Relaxed crystal structures

CaZnSbH (P4/nmm), relaxed in r2SCAN+rVV10:
{"group": "P4/nmm", "origin": 2, "cell": {"a": 4.181, "c": 8.695}, "sites": [["Ca", "2c", 0.25, 0.25, 0.375], ["Zn", "2a", 0.75, 0.25, 0], ["Sb", "2c", 0.25, 0.25, 0.8017], ["H", "2b", 0.75, 0.25, 0.5]]}

CaSb2Te4 (P-1), relaxed in r2SCAN+rVV10:
{"group": "P-1", "cell": {"a": 7.568, "b": 8.704, "c": 14.357, "alpha": 98.68, "beta": 94.85, "gamma": 89.97}, "sites": [["Ca", "1a", 0, 0, 0], ["Ca", "1c", 0, 0.5, 0], ["Ca", "2i", 0.2866, 0.436, 0.7382], ["Sb", "2i", 0.2195, 0.322, 0.2822], ["Sb", "2i", 0.2203, 0.8188, 0.2837], ["Sb", "2i", 0.2978, 0.9322, 0.7224], ["Sb", "2i", 0.5003, 0.7522, -0.0008], ["Te", "2i", 0.0587, 0.0983, 0.3931], ["Te", "2i", 0.0795, 0.5977, 0.3936], ["Te", "2i", 0.1499, 0.2156, 0.8709], ["Te", "2i", 0.1521, 0.7201, 0.8724], ["Te", "2i", 0.356, 0.5317, 0.1292], ["Te", "2i", 0.3597, 0.0318, 0.1278], ["Te", "2i", 0.4388, 0.1473, 0.6099], ["Te", "2i", 0.4445, 0.6596, 0.6086]]}
